Relaxed structures from a DFT study of the gas-phase reaction MoF6 + Si(NH2)4 → Mo(NHSi(NH2)3)F5 + HF; second reactant: a molecular model of an amino group, surface modeled: silicon nitride

They can include metastable forms and fragments. Learned potentials proposed many of the starting structures.

A free molecule (5 F, 7 H, 1 Mo, 4 N and 1 Si atoms, singlet), relaxed in ωB97X-D3(BJ):
18
pbc="F F F"
Mo 1.501 -0.855 -1.347
F 0.902 0.848 -1.739
F 0.406 -1.362 -2.739
F 1.82 -2.573 -0.735
F 2.792 0.037 -0.359
F 2.909 -1.262 -2.487
N 0.246 -0.94 0.034
H 0.171 -1.793 0.579
Si -0.776 0.401 0.674
N 0.401 1.445 1.319
H 1.329 1.49 0.925
H 0.144 2.304 1.779
N -1.771 -0.1 1.953
H -1.447 -0.125 2.906
H -2.659 -0.552 1.816
N -1.825 0.789 -0.606
H -2.662 1.322 -0.429
H -1.479 0.926 -1.543

The reactants' complex (6 F, 8 H, 1 Mo, 4 N and 1 Si atoms, singlet), relaxed in ωB97X-D3(BJ):
20
pbc="F F F"
Mo -0.77 1.587 -1.455
F -2.289 2.589 -1.18
F -1.807 0.398 -0.453
F -0.583 0.04 -2.474
F -1.153 2.219 -3.14
F -0.332 2.502 0.109
F 0.879 2.27 -1.957
N -0.391 -2.125 -0.095
H -0.533 -3.042 0.298
H -1.109 -1.884 -0.762
Si 0.35 -0.911 0.837
N -0.346 0.019 2.076
H -0.492 -0.384 2.988
H -1.026 0.734 1.867
N 1.72 -1.643 1.529
H 2.205 -2.41 1.094
H 2.228 -1.23 2.293
N 0.774 0.34 -0.409
H 1.393 1.034 0.004
H 1.285 -0.105 -1.168
